Relaxed structures: amorphous Hf65Ta20Al15 oxide

A learned potential made each cell by melting and quenching, and DFT then relaxed it at 0 K.

A cell of the glass, with its volume free (Al5Hf22O69Ta7), relaxed in r2SCAN+rVV10:
103
Lattice="10.755 0 0 0 10.755 0 0 0 10.755" pbc="T T T"
O 6.651 5.181 0.216
O 9.764 3.028 0.32
O 6.985 8.487 0.269
O 0.558 8.957 0.308
O 3.092 9.921 0.535
O 9.311 0.62 0.609
O 4.705 2.733 0.601
O 4.764 7.749 0.696
O 7.334 2.631 0.804
Hf 2.651 2.691 1.112
Hf 3.293 6.384 1.119
Hf 8.535 4.558 1.199
O 5.154 0.135 1.477
O 8.437 6.595 1.5
Hf 10.358 7.422 1.478
O 10.449 5.318 1.634
Hf 6.47 6.97 1.586
Al 6.078 1.667 1.731
O 0.828 2.091 1.852
O 2.477 4.487 1.854
O 1.611 6.936 1.964
Ta 9.821 1.748 2.092
O 9.099 9.201 2.074
O 4.854 5.75 2.299
Hf 3.255 10.188 2.549
O 3.127 1.562 2.68
O 7.385 0.629 2.751
O 9.086 3.358 2.852
O 7.158 4.986 3.05
O 6.488 8.336 3.082
O 1.411 9.963 3.128
Hf 1.036 5.235 3.18
O 3.788 8.353 3.161
O 5.68 2.442 3.335
Al 7.704 9.628 3.266
O 10.452 7.593 3.526
O 9.936 0.735 3.643
Ta 5.332 4.879 3.983
Hf 10.549 9.656 4.082
O 4.29 10.656 4.262
Al 6.71 1.311 4.371
O 1.209 3.638 4.412
O 10.027 5.382 4.424
O 3.811 3.947 4.453
Hf 3.809 1.935 4.585
Hf 5.047 8.737 4.606
Hf 8.335 4.203 4.693
O 8.595 8.706 4.685
O 1.65 6.224 4.898
O 6.753 10.271 4.868
O 5.01 6.472 4.962
O 8.069 2.203 5.069
Ta 9.601 7.109 5.321
O 6.402 4.359 5.557
O 5.511 1.752 5.746
O 8.01 6.182 5.667
O 0.495 8.638 5.757
O 9.438 10.532 6.022
Hf 0.828 4.555 6.112
O 9.687 3.716 6.243
O 3.597 8.779 6.153
O 2.861 1.717 6.34
Hf 2.149 7.412 6.432
O 6.164 8.115 6.502
Hf 9.362 1.763 6.635
Hf 7.617 9.679 6.628
Hf 5.966 5.973 6.929
O 10.499 6.226 6.913
O 0.513 0.933 6.967
O 9.069 8.276 7.222
O 2.289 5.566 7.273
O 7.681 0.977 7.489
Al 4.71 8.68 7.587
Hf 10.732 9.79 7.556
O 5.749 10.199 7.582
Hf 5.633 1.425 7.671
O 1.127 3.313 7.782
O 4.244 6.92 7.865
Ta 2.096 1.633 8.076
O 1.318 8.281 8.141
O 5.25 4.489 8.211
O 7.281 6.374 8.334
O 9.6 2.442 8.586
Hf 9.164 6.607 8.555
O 3.908 1.602 8.727
Al 2.925 5.859 8.916
O 9.361 10.305 8.931
O 1.573 10.649 8.858
O 6.56 2.594 9.119
O 4.028 9.262 9.122
Ta 0.12 3.713 9.56
O 1.284 5.135 9.628
O 9.336 4.952 9.702
Hf 8.238 1.657 9.88
Ta 2.056 9.057 9.938
O 1.625 2.421 10.062
Ta 5.523 3.991 10.051
O 2.579 7.216 10.1
O 7.004 0.028 10.151
O 9.454 7.708 10.155
O 3.848 5.035 10.272
Hf 8.694 9.525 10.72
Hf 5.283 9.623 10.703

A cell of the glass, with its volume free (Al5Hf22O69Ta7), relaxed in r2SCAN+rVV10:
103
Lattice="10.7706 0 0 0 10.7706 0 0 0 10.7706" pbc="T T T"
O 7.372 0.536 0.03
Hf 9.512 0.513 0.049
O 0.665 0.852 0.227
Hf 1.69 7.19 0.233
O 6.796 4.724 0.386
O 1.083 5.249 0.368
O 5.429 2.232 0.565
O 5.272 7.819 0.59
O 7.842 7.779 0.559
Hf 7.433 2.87 0.717
O 10.741 7.99 0.861
O 3.033 1.916 1.121
Hf 6.721 9.546 1.115
Hf 2.525 4.086 1.228
Ta 7.935 5.934 1.256
O 9.123 1.793 1.631
O 3.001 6.234 1.629
O 8.675 9.93 1.71
O 0.767 3.345 1.957
O 8.672 4.208 2.092
O 5.437 0.206 2.274
Ta 4.602 1.97 2.332
Hf 4.688 7.055 2.359
O 0.862 9.959 2.387
O 9.364 6.589 2.468
O 6.489 2.706 2.648
Hf 9.993 8.705 2.596
O 6.496 6.12 2.692
Ta 9.977 2.981 2.865
O 3.733 3.783 2.871
O 6.088 8.673 2.886
O 3.186 0.506 3.396
O 3.591 8.458 3.37
O 0.683 7.439 3.72
Ta 1.426 0.073 3.864
O 0.41 1.707 3.985
Hf 4.86 9.986 3.977
O 8.533 8.075 4.141
Hf 9.955 6.217 4.339
O 9.826 10.248 4.255
O 8.776 2.154 4.353
O 10.457 4.306 4.403
O 4.373 6.286 4.379
O 4.74 2.132 4.463
O 6.701 0.218 4.659
Hf 6.772 2.401 4.665
Hf 2.444 7.314 4.714
Hf 6.472 6.6 4.758
Hf 3.816 4.063 5.007
O 5.959 4.393 5.013
O 2.104 5.307 5.037
O 1.762 9.354 4.971
Ta 8.12 9.718 5.057
O 8.249 5.761 5.294
Al 10.005 1.209 5.364
O 5.95 8.622 5.372
O 4.038 10.163 5.935
O 0.82 0.532 6.214
O 2.338 3.103 6.25
Hf 0.675 4.247 6.314
O 10.621 6.443 6.321
O 8.883 0.16 6.386
O 7.084 2.798 6.633
O 8.077 8.611 6.632
O 10.193 2.505 6.67
O 6.317 6.301 6.718
O 2.454 7.672 6.715
Al 6.181 4.456 6.896
Hf 2.099 9.808 6.96
O 4.47 4.145 7.105
Ta 5.407 9.376 7.144
Hf 8.363 6.272 7.323
O 0.352 8.812 7.508
Al 1.027 6.998 7.64
O 6.3 0.042 7.841
O 9.761 4.674 7.785
Al 0.45 1.451 7.867
O 1.593 5.221 7.916
Hf 9.368 9.573 7.975
Hf 8.516 2.953 8.123
O 7.404 4.734 8.176
O 3.754 9.585 8.268
Hf 3.02 3.544 8.406
O 5.711 8.103 8.524
O 1.595 0.259 8.563
O 9.634 0.909 8.689
O 1.03 2.921 8.74
O 8.765 7.655 8.659
O 3.746 1.689 9.094
O 0.405 6.949 9.347
O 6.985 2.529 9.354
Hf 5.652 1.122 9.564
Hf 10.695 4.663 9.635
O 3.138 6.983 9.575
Ta 4.299 8.401 9.813
O 9.573 9.474 9.972
O 9.314 3.192 10.086
O 3.326 4.171 10.209
Al 9.52 7.659 10.283
Hf 2.433 0.464 10.416
O 5.115 10.169 10.519
O 9.247 5.837 10.556
O 2.628 9.201 10.769

A cell of the glass, with its volume free (Al5Hf22O69Ta7), relaxed in r2SCAN+rVV10:
103
Lattice="10.9451 0 0 0 10.9451 0 0 0 10.9451" pbc="T T T"
O 5.736 9.096 0.01
Ta 0.651 7.392 0.052
O 2.021 3.194 0.194
O 10.504 8.944 0.211
O 8.306 10.507 0.308
Al 3.368 1.699 0.404
O 10.456 3.388 0.363
Hf 3.463 4.726 0.426
O 4.511 0.265 0.471
O 0.321 0.823 0.601
O 7.066 1.77 0.575
O 4.535 2.957 0.753
O 5.306 5.357 0.947
Hf 3.939 9.272 0.866
Ta 9.823 4.952 1.232
O 1.891 6.225 1.208
Hf 8.625 8.543 1.213
O 8.065 4.429 1.401
O 10.157 6.859 1.54
O 7.366 7.088 1.481
Hf 6.307 3.421 1.598
Hf 0.602 2.257 1.829
O 2.577 1.492 1.997
Hf 8.078 0.719 2.058
O 4.435 7.861 2.237
O 7.126 9.738 2.402
Hf 5.86 6.458 2.547
O 3.113 9.944 2.565
O 9.736 1.736 2.681
O 0.052 4.393 2.69
O 3.21 4.518 2.661
O 9.465 9.107 2.971
O 6.808 2.035 3.067
Hf 1.655 5.602 3.166
O 5.907 4.504 3.327
Ta 3.016 0.723 3.715
O 4.831 0.535 3.946
O 1.888 7.403 3.907
Hf 3.489 8.427 4.028
O 8.277 0.254 4.074
O 1.027 1.609 4.064
Ta 7.957 9.182 4.144
O 6.791 7.554 4.166
O 4.485 6.328 4.344
Hf 4.344 4.221 4.623
O 3.272 2.447 4.688
Hf 9.97 1.241 4.758
O 2.516 10.155 4.895
Hf 6.508 1.262 5.037
O 2.181 4.723 5.102
O 9.008 8.17 5.403
O 6.796 10.083 5.491
O 10.603 10.517 5.504
O 5.722 3.065 5.647
O 4.561 8.427 5.756
O 0.173 6.507 5.892
Hf 5.898 6.722 5.874
O 8.298 1.689 6.084
Hf 1.726 2.762 6.121
Al 1.26 10.33 6.11
O 10.646 2.499 6.223
O 7.465 5.522 6.345
Al 1.547 5.69 6.473
O 5.185 0.744 6.714
Ta 10.252 7.973 6.749
O 4.762 5.167 6.776
O 1.882 0.836 6.877
O 1.151 8.838 6.994
Hf 5.552 9.702 6.992
O 3.427 2.795 7.367
O 2.699 6.64 7.356
O 6.451 7.849 7.426
O 1.278 4.287 7.487
Hf 9.264 2.277 7.825
Hf 5.441 3.283 7.785
O 9.307 9.34 7.792
O 9.401 6.752 7.897
Ta 8.219 5.3 8.045
O 3.664 9.831 8.028
Hf 3.566 0.919 8.074
O 7.46 3.366 8.075
Al 3.827 5.693 8.446
O 9.747 4.174 8.503
Hf 2.495 8.251 8.563
O 6.504 9.956 8.766
O 0.252 2.183 8.91
O 8.758 0.764 9.039
O 5.276 1.594 9.13
O 4.369 7.293 9.143
O 0.677 7.533 9.133
O 0.339 10.361 9.155
O 4.711 4.401 9.278
O 7.118 5.937 9.377
Hf 0.711 4.092 9.501
Hf 6.443 7.869 9.476
Ta 9.466 9.974 9.517
O 2.42 5.353 9.678
Al 0.848 0.881 9.905
O 2.612 0.987 9.87
O 8.351 8.322 10.044
Hf 6.272 0.258 10.355
O 10.662 5.664 10.484
O 2.401 8.524 10.72

A cell of the glass, with its volume free (Al6Hf22O68Ta6), relaxed in r2SCAN+rVV10:
102
Lattice="10.7717 0 0 0 10.7717 0 0 0 10.7717" pbc="T T T"
Hf 3.459 1.396 0.398
O 10.742 3.606 0.399
O 5.462 0.996 0.779
O 1.309 1.136 0.854
Hf 0.48 7.687 0.882
O 5.153 9.265 1.095
Hf 1.584 4.769 1.168
Al 5.385 7.547 1.24
Hf 9.77 2.014 1.255
O 7.741 2.482 1.306
O 3.139 3.169 1.358
O 6.999 6.8 1.475
O 7.538 10.284 1.46
O 2.137 6.739 1.623
O 9.496 8.242 1.805
O 1.664 9.18 1.811
O 10.552 5.906 1.891
O 3.442 0.747 2.405
O 10.178 0.397 2.514
Hf 8.748 6.432 2.49
O 4.574 6.877 2.64
Hf 5.638 10.694 2.611
Hf 1.406 0.202 2.838
O 9.425 3.162 3.048
Hf 8.666 9.703 3.045
O 5.482 2.147 3.131
O 1.782 4.347 3.122
Hf 2.887 8.068 3.096
Ta 7.246 2.903 3.218
O 6.948 4.832 3.167
Hf 3.354 2.882 3.299
O 7.598 0.808 3.542
O 6.75 9.152 3.531
Al 5.344 5.651 3.699
O 1.52 1.998 3.844
O 4.294 9.4 3.766
O 4.366 4.315 4.139
O 8.694 7.55 4.14
Hf 0.21 3.66 4.237
O 1.396 9.578 4.338
O 2.509 6.955 4.679
O 10.431 5.598 4.861
O 7.625 2.74 5.049
O 9.427 10.347 5.031
O 5.413 6.701 5.115
Hf 5.718 8.766 5.224
Al 8.003 0.816 5.318
O 1.703 4.256 5.797
Ta 1.333 6.117 5.813
O 6.774 10.432 5.813
O 7.666 5.344 5.882
O 10.232 3.058 5.985
Ta 0.364 9.985 6.032
O 1.043 0.871 6.13
Hf 8.945 6.853 6.092
O 0.128 7.758 6.16
O 7.105 7.845 6.643
O 4.591 9.697 6.624
O 8.416 1.501 6.889
Hf 8.357 3.625 6.851
Hf 5.855 5.923 6.968
Hf 1.142 2.656 7.172
O 5.619 1.521 7.26
O 3.099 2.419 7.27
O 6.394 3.913 7.447
O 1.781 9.289 7.382
Al 5.998 10.621 7.436
O 9.6 5.247 7.564
O 1.781 6.422 7.626
O 4.215 4.902 7.784
O 10.234 10.055 7.804
O 4.609 7.426 7.919
Ta 4.729 2.943 7.982
O 9.266 7.654 8.041
Hf 3.579 9.215 8.336
Hf 0.475 7.935 8.402
Al 7.64 8.149 8.392
O 7.552 9.985 8.372
Hf 8.934 0.864 8.636
O 0.277 1.497 8.598
O 0.903 4.003 8.645
O 7.067 6.254 8.562
O 8.941 3.145 8.868
O 5.161 10.208 9.043
Hf 3.41 6.204 9.19
Ta 10.108 4.655 9.364
O 2.5 7.969 9.568
O 2.787 0.119 9.7
O 7.224 1.238 9.722
O 4.639 2.467 9.801
Hf 0.799 0.125 9.907
O 0.277 6.396 9.969
O 7.175 8.169 10.108
O 0.174 9.012 10.131
O 2.689 4.859 10.352
Ta 6.934 5.904 10.417
Hf 6.624 10.101 10.443
O 9.653 0.66 10.582
O 6.361 4.152 10.568
O 4.983 6.582 10.585
O 8.743 5.475 10.722
Al 6.412 2.389 10.758

A cell of the glass, with its volume free (Al5Hf22O69Ta7), relaxed in r2SCAN+rVV10:
103
Lattice="10.6303 0 0 0 10.6303 0 0 0 10.6303" pbc="T T T"
O 5.965 1.26 0.183
O 4.33 8.072 0.43
O 2.425 0.084 0.542
Hf 8.019 7.439 0.52
O 4.466 5.562 0.833
O 10.434 9.432 0.912
O 1.835 7.717 1.089
O 9.913 6.849 1.278
O 0.403 1.328 1.486
O 6.007 3.551 1.465
O 9.729 3.699 1.467
O 7.441 5.712 1.665
O 4.257 1.2 1.786
O 2.312 5.302 1.83
Ta 3.568 6.991 1.865
Hf 9.306 0.283 2.03
Al 5.946 1.849 1.974
O 7.213 8.431 2.066
Hf 2.385 0.835 2.5
O 7.552 1.135 2.48
Hf 0.407 8.185 2.534
Al 0.163 2.793 2.7
Hf 9.255 5.38 2.777
O 4.046 8.761 2.837
O 5.207 6.634 2.945
O 1.914 2.722 3.112
O 1.539 9.698 3.155
Hf 5.857 4.66 3.253
O 9.456 9.404 3.28
Ta 5.965 8.436 3.494
O 2.219 7.094 3.618
O 10.055 1.476 3.738
O 5.865 2.575 3.714
O 0.092 4.329 3.681
Hf 2.133 4.834 3.846
O 7.918 4.403 3.859
O 3.992 4.47 3.912
O 9.934 7.014 3.874
O 6.038 10.224 3.882
O 3.289 0.334 4.242
Hf 6.941 1.205 4.647
Hf 2.917 8.904 4.593
O 7.186 7.843 4.923
Hf 9.153 8.533 5.119
O 6.161 5.41 5.182
O 4.664 8.076 5.173
O 8.404 10.468 5.569
Hf 10.033 1.134 5.71
O 8.321 2.389 5.694
O 0.285 9.496 5.685
Al 3.451 1.094 5.764
O 5.35 1.116 5.934
Hf 7.723 4.366 5.915
O 1.703 5.286 5.929
O 9.335 5.591 6.072
O 1.469 0.967 6.282
Hf 5.777 6.98 6.435
O 3.262 2.683 6.506
O 0.201 3.002 6.453
O 2.269 7.948 6.529
Al 0.149 4.785 6.653
O 3.49 10.175 6.723
O 4.208 5.405 6.821
O 6.286 3.447 7.077
O 8.895 8.165 7.102
Hf 1.485 9.767 7.36
O 7.184 5.9 7.477
Ta 2.577 6.338 7.499
Hf 5.399 0.091 7.619
Ta 4.584 3.634 7.639
O 6.382 8.898 7.613
Hf 1.577 2.427 7.822
O 0.544 6.4 7.953
O 4.423 7.424 8.047
O 10.166 0.008 8.087
Hf 9.009 6.352 8.098
O 9.731 4.367 8.182
O 7.244 0.674 8.36
O 2.459 4.203 8.363
Hf 8.4 9.579 8.452
O 4.577 1.799 8.585
O 2.084 0.722 8.781
O 1.186 8.988 9.214
O 4.882 4.335 9.398
O 2.567 6.506 9.448
O 4.531 10.045 9.373
O 0.21 2.361 9.517
O 9.331 7.91 9.526
Ta 5.345 8.242 9.538
Al 7.487 1.42 9.95
O 7.869 3.139 10.006
O 8.564 5.533 10.021
O 6.41 6.704 10.04
Ta 9.818 3.883 10.091
Hf 0.704 7.258 10.135
O 7.107 9.059 10.053
Hf 0.525 0.247 10.17
Ta 3.954 1.056 10.411
O 0.687 5.048 10.359
O 8.912 0.521 10.528
Hf 2.884 4.673 10.5
O 2.994 2.691 10.585
Hf 6.543 4.715 10.591

A cell of the glass, with its volume free (Al5Hf22O69Ta7), relaxed in r2SCAN+rVV10:
103
Lattice="10.8166 0 0 0 10.8166 0 0 0 10.8166" pbc="T T T"
O 1.818 0.126 0.147
O 1.255 3.253 0.193
O 9.552 2.431 0.36
O 9.793 5.139 0.444
O 4.616 9.11 0.422
O 7.055 5.386 0.477
O 9.246 10.384 0.539
O 2.084 6.163 0.557
Hf 0.062 0.778 0.789
O 6.714 2.79 0.814
O 7.335 8.455 0.936
Ta 8.268 3.816 0.987
Hf 4.747 2.489 1.234
O 3.28 4.04 1.339
O 4.498 6.393 1.307
O 10.765 7.833 1.614
Hf 5.983 10 1.648
Hf 6.436 6.838 1.83
Al 1.776 3.099 2.007
Hf 9.025 8.899 1.955
O 2.934 1.753 2.213
O 5.297 0.864 2.437
O 0.412 2.013 2.42
O 0.13 10.318 2.491
O 8.432 3.637 2.833
O 8.331 6.978 2.79
O 7.732 10.259 2.822
O 5.526 8.486 2.901
O 3.045 9.711 2.915
Hf 3.726 5.348 2.972
Hf 1.306 8.525 3.015
O 4.724 3.405 3.285
O 1.753 4.439 3.274
O 2.926 7.232 3.387
O 5.8 5.892 3.539
Hf 3.696 0.673 3.707
Al 4.088 8.489 3.938
O 9.421 8.908 4.091
Hf 0.443 0.896 4.171
O 0.519 7.108 4.34
O 9.084 1.133 4.378
Hf 9.28 6.87 4.558
Al 0.698 4.465 4.688
Ta 8.294 10.28 4.732
O 2.272 1.576 4.818
Hf 8.761 3.215 4.839
O 1.1 9.568 4.784
O 10.814 2.837 4.862
O 9.788 4.984 4.895
O 4.07 5.083 5.144
O 5.105 1.232 5.223
Hf 5.121 3.235 5.206
O 6.531 9.989 5.151
O 6.907 4.16 5.335
O 4.862 7.639 5.3
O 3.737 9.839 5.255
Ta 5.921 6.205 5.529
O 7.616 7.101 5.694
O 1.543 4.387 6.214
Ta 0.98 8.207 6.177
O 0.39 0.803 6.25
Ta 5.168 10.255 6.426
O 10.061 7.5 6.507
O 2.332 7.018 6.566
O 8.88 10.021 6.582
O 8.516 2.344 6.706
O 3.763 3.028 6.697
Hf 1.677 2.352 6.808
Hf 3.156 5.245 7.14
O 5.233 5.601 7.275
O 5.864 8.827 7.39
O 1.028 9.343 7.639
Hf 9.835 0.768 7.655
Hf 8.527 7.942 7.868
O 5.295 0.51 8.001
O 0.024 2.603 8.095
O 2.544 0.964 8.151
O 6.087 3.254 8.222
O 7.635 6.278 8.246
Al 7.718 2.716 8.253
O 2.561 3.591 8.583
Hf 4.322 2.283 8.699
O 3.613 9.301 8.924
O 8.27 1.212 8.958
O 3.248 6.07 9.072
O 7.741 9.353 9.054
Ta 1.899 10.185 9.236
O 10.765 0.177 9.336
O 0.791 5.29 9.349
Hf 6.276 5.35 9.256
O 9.827 7.666 9.307
O 8.367 3.936 9.365
Hf 5.639 9.358 9.385
Hf 10.418 3.738 9.726
O 5.505 7.246 9.711
O 4.571 4.074 10.068
Al 8.109 10.724 10.081
O 1.63 8.379 10.202
Ta 2.641 4.591 10.301
O 4.179 1.495 10.474
Hf 3.535 7.524 10.54
Hf 0.179 6.818 10.608
O 6.478 10.803 10.673
